Relaxed structures from a DFT study of H at the Σ13 (510)[001] symmetric tilt grain boundary in fcc Cu

They can include metastable forms and reference structures, such as a clean host or a free molecule. Learned potentials proposed many of the starting structures, and made any amorphous part.

A slab (Cu204H), relaxed in r2SCAN with the first 36 atoms held:
205
Lattice="10.727 0 0 0 9.1162 0 0 0 36.42" pbc="T T F"
Cu 0.897 6.409 17.013
Cu 4.473 6.409 17.013
Cu 8.048 6.409 17.013
Cu 2.685 8.138 17.146
Cu 6.261 8.138 17.146
Cu 9.836 8.138 17.146
Cu 0.897 0.931 17.391
Cu 4.473 0.931 17.391
Cu 8.048 0.931 17.391
Cu 2.685 2.721 17.74
Cu 6.261 2.721 17.74
Cu 9.836 2.721 17.74
Cu 2.685 0.624 18.911
Cu 6.261 0.624 18.911
Cu 9.836 0.624 18.911
Cu 0.897 4.307 18.859
Cu 4.473 4.307 18.859
Cu 8.048 4.307 18.859
Cu 2.685 6.146 18.915
Cu 6.261 6.146 18.915
Cu 9.836 6.146 18.915
Cu 0.897 7.982 18.912
Cu 4.473 7.982 18.912
Cu 8.048 7.982 18.912
Cu 2.685 2.747 20.052
Cu 6.261 2.747 20.052
Cu 9.836 2.747 20.052
Cu 0.897 0.942 20.418
Cu 4.473 0.942 20.418
Cu 8.048 0.942 20.418
Cu 2.685 8.139 20.676
Cu 6.261 8.139 20.676
Cu 9.836 8.139 20.676
Cu 0.897 6.412 20.809
Cu 4.473 6.412 20.809
Cu 8.048 6.412 20.809
Cu 0.903 8.667 6.487
Cu 4.479 8.668 6.487
Cu 8.054 8.668 6.487
Cu 2.691 1.254 6.797
Cu 6.267 1.254 6.797
Cu 9.842 1.254 6.796
Cu 0.903 2.987 7.111
Cu 4.479 2.987 7.112
Cu 8.054 2.987 7.112
Cu 2.691 4.728 7.429
Cu 6.267 4.728 7.429
Cu 9.842 4.728 7.429
Cu 0.903 6.477 7.715
Cu 4.478 6.477 7.715
Cu 8.054 6.477 7.715
Cu 2.69 8.204 8.065
Cu 6.266 8.204 8.065
Cu 9.842 8.204 8.065
Cu 0.903 0.899 8.486
Cu 4.479 0.899 8.486
Cu 8.055 0.899 8.486
Cu 2.691 2.662 8.823
Cu 6.267 2.662 8.823
Cu 9.842 2.662 8.823
Cu 0.904 4.414 9.139
Cu 4.479 4.414 9.139
Cu 8.055 4.414 9.139
Cu 2.691 6.15 9.475
Cu 6.267 6.15 9.475
Cu 9.843 6.151 9.474
Cu 0.903 7.897 9.841
Cu 4.479 7.896 9.841
Cu 8.055 7.897 9.841
Cu 2.691 0.539 10.215
Cu 6.267 0.539 10.215
Cu 9.843 0.539 10.215
Cu 0.903 2.304 10.575
Cu 4.479 2.304 10.575
Cu 8.055 2.304 10.575
Cu 2.691 4.048 10.915
Cu 6.268 4.048 10.915
Cu 9.843 4.048 10.914
Cu 0.903 5.785 11.241
Cu 4.479 5.785 11.241
Cu 8.055 5.785 11.241
Cu 2.69 7.535 11.583
Cu 6.267 7.535 11.583
Cu 9.842 7.535 11.583
Cu 0.902 0.185 11.957
Cu 4.478 0.185 11.957
Cu 8.053 0.185 11.957
Cu 2.689 1.948 12.334
Cu 6.265 1.948 12.334
Cu 9.841 1.948 12.334
Cu 0.901 3.703 12.685
Cu 4.477 3.702 12.684
Cu 8.053 3.703 12.685
Cu 2.688 5.444 13.007
Cu 6.265 5.444 13.007
Cu 9.84 5.444 13.008
Cu 0.9 7.179 13.334
Cu 4.476 7.179 13.333
Cu 8.052 7.179 13.334
Cu 2.687 8.923 13.688
Cu 6.263 8.923 13.687
Cu 9.839 8.923 13.688
Cu 0.899 1.592 14.066
Cu 4.475 1.592 14.065
Cu 8.051 1.592 14.066
Cu 2.687 3.385 14.447
Cu 6.263 3.385 14.447
Cu 9.839 3.385 14.449
Cu 0.899 5.127 14.8
Cu 4.475 5.127 14.8
Cu 8.05 5.127 14.801
Cu 2.687 6.803 15.112
Cu 6.262 6.803 15.112
Cu 9.838 6.802 15.112
Cu 0.899 8.531 15.427
Cu 4.474 8.531 15.426
Cu 8.049 8.531 15.427
Cu 2.686 1.22 15.745
Cu 6.261 1.221 15.745
Cu 9.837 1.22 15.746
Cu 0.898 3.086 16.152
Cu 4.474 3.085 16.151
Cu 8.049 3.086 16.151
Cu 2.685 4.819 16.667
Cu 6.26 4.819 16.667
Cu 9.836 4.819 16.667
Cu 2.685 4.826 21.163
Cu 6.26 4.826 21.163
Cu 9.836 4.825 21.162
Cu 0.898 3.093 21.659
Cu 4.473 3.094 21.657
Cu 8.049 3.094 21.659
Cu 2.685 1.238 22.055
Cu 6.261 1.238 22.055
Cu 9.837 1.238 22.053
Cu 0.898 8.541 22.383
Cu 4.473 8.541 22.386
Cu 8.049 8.541 22.383
Cu 2.686 6.807 22.712
Cu 6.26 6.807 22.711
Cu 9.836 6.807 22.714
Cu 0.897 5.131 23.02
Cu 4.473 5.13 23.025
Cu 8.049 5.131 23.021
Cu 2.687 3.395 23.364
Cu 6.26 3.395 23.364
Cu 9.837 3.393 23.365
Cu 0.898 1.602 23.741
Cu 4.474 1.603 23.741
Cu 8.05 1.602 23.74
Cu 2.689 8.937 24.112
Cu 6.261 8.937 24.112
Cu 9.838 8.939 24.111
Cu 0.902 7.187 24.48
Cu 4.475 7.184 24.485
Cu 8.048 7.187 24.48
Cu 2.69 5.442 24.821
Cu 6.261 5.442 24.822
Cu 9.84 5.442 24.82
Cu 0.905 3.708 25.139
Cu 4.476 3.706 25.144
Cu 8.046 3.707 25.139
Cu 2.69 1.969 25.474
Cu 6.263 1.97 25.473
Cu 9.84 1.967 25.476
Cu 0.904 0.205 25.844
Cu 4.476 0.213 25.848
Cu 8.049 0.205 25.844
Cu 2.696 7.547 26.22
Cu 6.258 7.547 26.219
Cu 9.841 7.548 26.215
Cu 0.902 5.791 26.576
Cu 4.476 5.782 26.601
Cu 8.052 5.791 26.575
Cu 2.699 4.057 26.938
Cu 6.252 4.057 26.94
Cu 9.839 4.057 26.919
Cu 0.901 2.328 27.253
Cu 4.476 2.341 27.272
Cu 8.052 2.328 27.252
Cu 2.69 0.577 27.576
Cu 6.262 0.577 27.575
Cu 9.84 0.57 27.574
Cu 0.903 7.92 27.932
Cu 4.476 7.915 27.944
Cu 8.05 7.92 27.931
Cu 2.669 6.116 28.343
Cu 6.282 6.117 28.341
Cu 9.838 6.105 28.354
Cu 0.891 4.382 28.688
Cu 8.057 4.382 28.688
Cu 4.476 4.352 28.804
Cu 2.668 2.62 28.98
Cu 6.283 2.62 28.979
Cu 9.838 2.636 28.966
Cu 0.894 0.895 29.286
Cu 4.476 0.898 29.289
Cu 8.057 0.894 29.286
Cu 2.7 8.285 29.61
Cu 6.25 8.285 29.61
Cu 9.838 8.283 29.61
Cu 4.477 6.518 29.949
Cu 0.891 6.584 29.932
Cu 8.056 6.584 29.932
H 4.434 4.938 30.332

A slab (Cu204H), relaxed in r2SCAN with the first 36 atoms held:
205
Lattice="10.727 0 0 0 9.1162 0 0 0 36.42" pbc="T T F"
Cu 0.897 6.409 17.013
Cu 4.473 6.409 17.013
Cu 8.048 6.409 17.013
Cu 2.685 8.138 17.146
Cu 6.261 8.138 17.146
Cu 9.836 8.138 17.146
Cu 0.897 0.931 17.391
Cu 4.473 0.931 17.391
Cu 8.048 0.931 17.391
Cu 2.685 2.721 17.74
Cu 6.261 2.721 17.74
Cu 9.836 2.721 17.74
Cu 2.685 0.624 18.911
Cu 6.261 0.624 18.911
Cu 9.836 0.624 18.911
Cu 0.897 4.307 18.859
Cu 4.473 4.307 18.859
Cu 8.048 4.307 18.859
Cu 2.685 6.146 18.915
Cu 6.261 6.146 18.915
Cu 9.836 6.146 18.915
Cu 0.897 7.982 18.912
Cu 4.473 7.982 18.912
Cu 8.048 7.982 18.912
Cu 2.685 2.747 20.052
Cu 6.261 2.747 20.052
Cu 9.836 2.747 20.052
Cu 0.897 0.942 20.418
Cu 4.473 0.942 20.418
Cu 8.048 0.942 20.418
Cu 2.685 8.139 20.676
Cu 6.261 8.139 20.676
Cu 9.836 8.139 20.676
Cu 0.897 6.412 20.809
Cu 4.473 6.412 20.809
Cu 8.048 6.412 20.809
H 1.756 4.09 6.162
Cu 0.896 8.672 6.491
Cu 4.484 8.656 6.492
Cu 8.055 8.667 6.49
Cu 2.701 1.236 6.801
Cu 6.269 1.245 6.801
Cu 9.842 1.258 6.803
Cu 0.913 3.012 7.05
Cu 4.494 2.974 7.114
Cu 8.052 2.983 7.115
Cu 2.674 4.725 7.358
Cu 6.263 4.728 7.433
Cu 9.824 4.735 7.435
Cu 0.889 6.491 7.726
Cu 4.471 6.469 7.718
Cu 8.05 6.478 7.721
Cu 2.687 8.201 8.066
Cu 6.265 8.198 8.07
Cu 9.836 8.207 8.071
Cu 0.904 0.92 8.478
Cu 4.478 0.894 8.49
Cu 8.053 0.897 8.491
Cu 2.696 2.651 8.843
Cu 6.265 2.661 8.826
Cu 9.857 2.665 8.813
Cu 4.458 4.412 9.124
Cu 8.052 4.41 9.141
Cu 0.897 4.411 9.164
Cu 2.687 6.135 9.458
Cu 6.265 6.146 9.479
Cu 9.841 6.148 9.479
Cu 0.902 7.9 9.839
Cu 4.477 7.893 9.843
Cu 8.053 7.896 9.846
Cu 2.69 0.529 10.219
Cu 6.266 0.537 10.219
Cu 9.841 0.537 10.217
Cu 0.902 2.303 10.572
Cu 4.483 2.301 10.581
Cu 8.057 2.303 10.573
Cu 6.262 4.048 10.912
Cu 9.835 4.046 10.921
Cu 2.692 4.05 10.912
Cu 0.902 5.791 11.248
Cu 4.478 5.784 11.242
Cu 8.052 5.784 11.244
Cu 2.69 7.527 11.581
Cu 6.264 7.533 11.585
Cu 9.84 7.534 11.586
Cu 0.901 0.185 11.954
Cu 4.476 0.184 11.958
Cu 8.052 0.185 11.959
Cu 2.688 1.948 12.331
Cu 6.267 1.947 12.337
Cu 9.841 1.948 12.332
Cu 0.9 3.702 12.682
Cu 4.475 3.702 12.683
Cu 8.047 3.701 12.688
Cu 2.687 5.441 13.007
Cu 6.263 5.442 13.01
Cu 9.839 5.443 13.01
Cu 0.9 7.183 13.336
Cu 4.475 7.178 13.335
Cu 8.05 7.178 13.335
Cu 2.687 8.923 13.686
Cu 6.261 8.922 13.688
Cu 9.839 8.924 13.687
Cu 0.9 1.591 14.066
Cu 4.474 1.591 14.066
Cu 8.053 1.591 14.066
Cu 2.686 3.382 14.449
Cu 6.26 3.384 14.448
Cu 9.839 3.383 14.447
Cu 0.899 5.128 14.798
Cu 4.472 5.126 14.799
Cu 8.051 5.127 14.802
Cu 2.686 6.803 15.11
Cu 6.261 6.802 15.113
Cu 9.838 6.803 15.112
Cu 0.898 8.531 15.429
Cu 4.473 8.531 15.428
Cu 8.05 8.531 15.426
Cu 2.686 1.218 15.746
Cu 6.262 1.221 15.744
Cu 9.838 1.219 15.747
Cu 8.049 3.085 16.15
Cu 0.897 3.087 16.152
Cu 4.473 3.087 16.153
Cu 2.684 4.819 16.667
Cu 6.26 4.819 16.665
Cu 9.836 4.819 16.666
Cu 2.685 4.825 21.164
Cu 6.261 4.826 21.163
Cu 9.835 4.826 21.164
Cu 0.898 3.093 21.658
Cu 4.474 3.093 21.658
Cu 8.049 3.094 21.657
Cu 2.685 1.238 22.054
Cu 6.261 1.238 22.055
Cu 9.836 1.238 22.054
Cu 0.897 8.541 22.382
Cu 4.474 8.541 22.383
Cu 8.049 8.542 22.384
Cu 2.685 6.807 22.714
Cu 6.261 6.807 22.714
Cu 9.835 6.807 22.715
Cu 0.897 5.131 23.021
Cu 4.473 5.131 23.021
Cu 8.048 5.13 23.022
Cu 2.686 3.392 23.364
Cu 6.262 3.393 23.365
Cu 9.837 3.392 23.365
Cu 0.898 1.601 23.741
Cu 4.474 1.602 23.741
Cu 8.05 1.602 23.741
Cu 2.687 8.938 24.112
Cu 6.262 8.938 24.113
Cu 9.839 8.938 24.113
Cu 0.899 7.186 24.48
Cu 4.475 7.186 24.48
Cu 8.051 7.186 24.481
Cu 2.688 5.441 24.821
Cu 6.263 5.442 24.822
Cu 9.839 5.441 24.822
Cu 0.9 3.707 25.139
Cu 4.476 3.707 25.139
Cu 8.052 3.707 25.14
Cu 2.689 1.966 25.476
Cu 6.264 1.967 25.476
Cu 9.84 1.966 25.476
Cu 0.9 0.204 25.846
Cu 4.476 0.204 25.845
Cu 8.051 0.204 25.845
Cu 2.689 7.545 26.219
Cu 6.264 7.545 26.219
Cu 9.841 7.545 26.219
Cu 0.901 5.792 26.582
Cu 4.476 5.792 26.582
Cu 8.052 5.792 26.583
Cu 2.688 4.057 26.928
Cu 6.264 4.057 26.928
Cu 9.84 4.057 26.928
Cu 0.901 2.326 27.253
Cu 4.476 2.326 27.253
Cu 8.052 2.326 27.253
Cu 2.688 0.57 27.579
Cu 6.263 0.57 27.579
Cu 9.839 0.57 27.579
Cu 0.9 7.915 27.935
Cu 4.476 7.915 27.935
Cu 8.051 7.916 27.934
Cu 2.687 6.1 28.363
Cu 6.262 6.1 28.363
Cu 9.838 6.1 28.362
Cu 0.9 4.377 28.7
Cu 4.475 4.377 28.7
Cu 8.051 4.377 28.699
Cu 2.688 2.634 28.969
Cu 6.263 2.634 28.968
Cu 9.839 2.634 28.968
Cu 0.9 0.898 29.286
Cu 4.476 0.898 29.286
Cu 8.051 0.898 29.286
Cu 2.688 8.278 29.613
Cu 6.263 8.278 29.613
Cu 9.839 8.278 29.612
Cu 0.899 6.572 29.937
Cu 4.475 6.572 29.937
Cu 8.051 6.572 29.936

A slab (Cu204H), relaxed in r2SCAN with the first 36 atoms held:
205
Lattice="10.727 0 0 0 9.1162 0 0 0 36.42" pbc="T T F"
Cu 0.897 6.409 17.013
Cu 4.473 6.409 17.013
Cu 8.048 6.409 17.013
Cu 2.685 8.138 17.146
Cu 6.261 8.138 17.146
Cu 9.836 8.138 17.146
Cu 0.897 0.931 17.391
Cu 4.473 0.931 17.391
Cu 8.048 0.931 17.391
Cu 2.685 2.721 17.74
Cu 6.261 2.721 17.74
Cu 9.836 2.721 17.74
Cu 2.685 0.624 18.911
Cu 6.261 0.624 18.911
Cu 9.836 0.624 18.911
Cu 0.897 4.307 18.859
Cu 4.473 4.307 18.859
Cu 8.048 4.307 18.859
Cu 2.685 6.146 18.915
Cu 6.261 6.146 18.915
Cu 9.836 6.146 18.915
Cu 0.897 7.982 18.912
Cu 4.473 7.982 18.912
Cu 8.048 7.982 18.912
Cu 2.685 2.747 20.052
Cu 6.261 2.747 20.052
Cu 9.836 2.747 20.052
Cu 0.897 0.942 20.418
Cu 4.473 0.942 20.418
Cu 8.048 0.942 20.418
Cu 2.685 8.139 20.676
Cu 6.261 8.139 20.676
Cu 9.836 8.139 20.676
Cu 0.897 6.412 20.809
Cu 4.473 6.412 20.809
Cu 8.048 6.412 20.809
H 9.849 3.102 6.495
Cu 0.902 8.673 6.491
Cu 4.479 8.673 6.489
Cu 8.057 8.673 6.492
Cu 2.685 1.254 6.801
Cu 6.273 1.254 6.8
Cu 9.843 1.273 6.77
Cu 0.884 2.995 7.084
Cu 4.479 2.987 7.111
Cu 8.075 2.993 7.083
Cu 2.684 4.727 7.431
Cu 6.275 4.726 7.431
Cu 9.842 4.719 7.395
Cu 0.9 6.473 7.717
Cu 4.479 6.471 7.712
Cu 8.058 6.474 7.718
Cu 2.692 8.2 8.065
Cu 6.266 8.2 8.063
Cu 9.843 8.224 8.062
Cu 0.904 0.894 8.495
Cu 4.479 0.901 8.486
Cu 8.054 0.894 8.496
Cu 2.674 2.664 8.808
Cu 6.284 2.665 8.808
Cu 9.842 2.646 8.885
Cu 0.904 4.414 9.149
Cu 4.479 4.41 9.136
Cu 8.054 4.414 9.147
Cu 9.842 6.143 9.453
Cu 2.694 6.15 9.476
Cu 6.263 6.15 9.476
Cu 0.906 7.889 9.844
Cu 4.479 7.896 9.841
Cu 8.052 7.889 9.844
Cu 2.696 0.536 10.217
Cu 6.262 0.536 10.217
Cu 9.842 0.527 10.219
Cu 0.912 2.302 10.58
Cu 4.478 2.307 10.563
Cu 8.045 2.303 10.579
Cu 2.696 4.049 10.916
Cu 6.262 4.048 10.916
Cu 9.843 4.06 10.918
Cu 0.906 5.787 11.248
Cu 4.478 5.784 11.243
Cu 8.05 5.786 11.246
Cu 2.692 7.534 11.586
Cu 6.264 7.534 11.586
Cu 9.841 7.527 11.576
Cu 0.902 0.184 11.956
Cu 4.477 0.185 11.96
Cu 8.052 0.184 11.956
Cu 2.693 1.947 12.332
Cu 6.26 1.948 12.332
Cu 9.84 1.949 12.333
Cu 0.901 3.701 12.685
Cu 4.476 3.701 12.688
Cu 8.052 3.701 12.684
Cu 2.69 5.443 13.011
Cu 6.263 5.443 13.011
Cu 9.839 5.445 13.009
Cu 0.9 7.18 13.335
Cu 4.476 7.178 13.336
Cu 8.052 7.18 13.336
Cu 2.686 8.923 13.688
Cu 6.264 8.923 13.688
Cu 9.839 8.921 13.684
Cu 0.9 1.591 14.066
Cu 4.475 1.592 14.065
Cu 8.049 1.591 14.065
Cu 2.686 3.384 14.449
Cu 6.264 3.384 14.449
Cu 9.839 3.385 14.448
Cu 0.898 5.127 14.799
Cu 4.475 5.127 14.803
Cu 8.051 5.127 14.799
Cu 2.686 6.803 15.113
Cu 6.262 6.803 15.113
Cu 9.838 6.803 15.112
Cu 0.898 8.531 15.428
Cu 4.474 8.532 15.425
Cu 8.05 8.531 15.428
Cu 2.686 1.22 15.746
Cu 6.261 1.22 15.746
Cu 9.837 1.219 15.742
Cu 0.897 3.087 16.152
Cu 4.473 3.085 16.151
Cu 8.05 3.086 16.152
Cu 2.684 4.819 16.666
Cu 6.261 4.819 16.666
Cu 9.836 4.82 16.669
Cu 2.684 4.826 21.164
Cu 6.26 4.825 21.163
Cu 9.836 4.826 21.164
Cu 0.898 3.093 21.658
Cu 4.473 3.094 21.657
Cu 8.049 3.093 21.659
Cu 2.686 1.238 22.054
Cu 6.261 1.238 22.055
Cu 9.836 1.238 22.055
Cu 0.898 8.541 22.382
Cu 4.474 8.542 22.383
Cu 8.049 8.541 22.383
Cu 2.686 6.807 22.714
Cu 6.26 6.807 22.714
Cu 9.836 6.807 22.714
Cu 0.898 5.131 23.021
Cu 4.473 5.13 23.021
Cu 8.048 5.131 23.021
Cu 2.686 3.393 23.365
Cu 6.261 3.393 23.365
Cu 9.837 3.393 23.365
Cu 0.898 1.601 23.741
Cu 4.474 1.602 23.741
Cu 8.05 1.601 23.741
Cu 2.687 8.938 24.112
Cu 6.263 8.938 24.112
Cu 9.838 8.938 24.112
Cu 0.9 7.186 24.48
Cu 4.475 7.186 24.481
Cu 8.051 7.186 24.48
Cu 2.688 5.442 24.822
Cu 6.263 5.442 24.822
Cu 9.839 5.442 24.821
Cu 0.901 3.707 25.139
Cu 4.476 3.708 25.14
Cu 8.052 3.708 25.139
Cu 2.689 1.966 25.476
Cu 6.264 1.967 25.476
Cu 9.84 1.966 25.476
Cu 0.9 0.204 25.845
Cu 4.476 0.204 25.845
Cu 8.052 0.204 25.845
Cu 2.689 7.545 26.219
Cu 6.265 7.545 26.219
Cu 9.84 7.545 26.219
Cu 0.9 5.792 26.582
Cu 4.476 5.792 26.583
Cu 8.052 5.792 26.582
Cu 2.688 4.057 26.928
Cu 6.264 4.058 26.928
Cu 9.839 4.058 26.927
Cu 0.901 2.326 27.253
Cu 4.476 2.326 27.253
Cu 8.052 2.326 27.253
Cu 2.688 0.57 27.579
Cu 6.264 0.57 27.579
Cu 9.839 0.57 27.579
Cu 0.9 7.915 27.934
Cu 4.476 7.916 27.934
Cu 8.052 7.916 27.934
Cu 2.687 6.1 28.363
Cu 6.263 6.1 28.362
Cu 9.838 6.1 28.363
Cu 0.899 4.377 28.699
Cu 4.475 4.377 28.7
Cu 8.051 4.377 28.699
Cu 2.688 2.634 28.969
Cu 6.264 2.634 28.968
Cu 9.839 2.635 28.968
Cu 0.9 0.898 29.286
Cu 4.476 0.898 29.286
Cu 8.052 0.898 29.285
Cu 2.688 8.278 29.613
Cu 6.263 8.278 29.612
Cu 9.839 8.278 29.613
Cu 0.899 6.572 29.937
Cu 4.475 6.572 29.936
Cu 8.051 6.572 29.936
